Relaxed structures from a DFT study of these cases:
- bulk tetragonal (P4mm) PbTiO3; stress-free
- bulk fcc Pd; stress-free
- a shorted capacitor of tetragonal (P4mm) PbTiO3 (001) between Pd(001) electrodes; 17 cation planes thick, ending in PbO, fcc Pd strained to fit the film, abrupt single-domain model

They can include metastable forms, forms that only their symmetry keeps from distorting, and reference structures, such as a clean host or a free molecule. Many lattices were held, and may come from another functional. Learned potentials proposed many of the starting structures, and made any amorphous part.

A periodic stack of film and electrode (25 O, 9 Pb, 10 Pd and 8 Ti atoms), relaxed in r2SCAN+rVV10 with its third lattice vector free:
52
Lattice="3.8785 0 0 0 3.8785 0 0 0 45.9708" pbc="T T T"
Pb 0 0 0.018
O 1.939 0 1.631
O 0 1.939 1.631
Ti 1.939 1.939 1.9
O 1.939 1.939 3.692
Pb 0 0 4.094
O 1.939 0 5.73
O 0 1.939 5.73
Ti 1.939 1.939 6.029
O 1.939 1.939 7.817
Pb 0 0 8.217
O 1.939 0 9.856
O 0 1.939 9.856
Ti 1.939 1.939 10.157
O 1.939 1.939 11.945
Pb 0 0 12.343
O 1.939 0 13.981
O 0 1.939 13.981
Ti 1.939 1.939 14.281
O 1.939 1.939 16.07
Pb 0 0 16.471
O 1.939 0 18.111
O 0 1.939 18.111
Ti 1.939 1.939 18.413
O 1.939 1.939 20.201
Pb 0 0 20.599
O 1.939 0 22.238
O 0 1.939 22.238
Ti 1.939 1.939 22.538
O 1.939 1.939 24.327
Pb 0 0 24.73
O 1.939 0 26.371
O 0 1.939 26.371
Ti 1.939 1.939 26.673
O 1.939 1.939 28.462
Pb 0 0 28.866
O 1.939 0 30.508
O 0 1.939 30.508
Ti 1.939 1.939 30.814
O 1.939 1.939 32.612
Pb 0 0 33.007
Pd 1.939 1.939 35.415
Pd 0 0 35.606
Pd 1.939 0 37.489
Pd 0 1.939 37.489
Pd 1.939 1.939 39.449
Pd 0 0 39.47
Pd 1.939 0 41.419
Pd 0 1.939 41.419
Pd 0 0 43.296
Pd 1.939 1.939 43.568
O 1.939 1.939 45.561
